Relaxed crystal structures

Ni5Pt6Ge (Immm), relaxed in r2SCAN:
{"group": "Immm", "cell": {"a": 3.896, "b": 7.084, "c": 11.635}, "sites": [["Ni", "2a", 0, 0, 0], ["Ni", "4i", 0, 0, 0.327], ["Ni", "4j", 0.5, 0, 0.1646], ["Pt", "4h", 0, 0.2497, 0.5], ["Pt", "8l", 0, 0.252, 0.1674], ["Ge", "2d", 0.5, 0, 0.5]]}

VNi5Pt6 (Cmmm), relaxed in r2SCAN:
{"group": "Cmmm", "cell": {"a": 3.816, "b": 11.453, "c": 7.26}, "sites": [["V", "2a", 0, 0, 0], ["Ni", "2d", 0, 0, 0.5], ["Ni", "4i", 0, 0.3347, 0], ["Ni", "4j", 0, 0.3383, 0.5], ["Pt", "4l", 0, 0.5, 0.2436], ["Pt", "8n", 0, 0.1671, 0.2508]]}

NiPt2Zn (Cmmm), relaxed in r2SCAN:
{"group": "Cmmm", "cell": {"a": 5.557, "b": 7.026, "c": 2.786}, "sites": [["Ni", "2a", 0, 0, 0], ["Pt", "4f", 0.25, 0.25, 0.5], ["Zn", "2b", 0.5, 0, 0]]}

Ni5Pt6Sn (Immm), relaxed in r2SCAN:
{"group": "Immm", "cell": {"a": 3.921, "b": 7.227, "c": 11.705}, "sites": [["Ni", "2a", 0, 0, 0], ["Ni", "4i", 0, 0, 0.3322], ["Ni", "4j", 0.5, 0, 0.1709], ["Pt", "4h", 0, 0.2683, 0.5], ["Pt", "8l", 0, 0.242, 0.1696], ["Sn", "2d", 0.5, 0, 0.5]]}

PaNi4Pt (F-43m), relaxed in r2SCAN:
{"group": "F-43m", "cell": {"a": 6.876}, "sites": [["Pa", "4a", 0, 0, 0], ["Ni", "16e", 0.6241, 0.6241, 0.6241], ["Pt", "4c", 0.25, 0.25, 0.25]]}
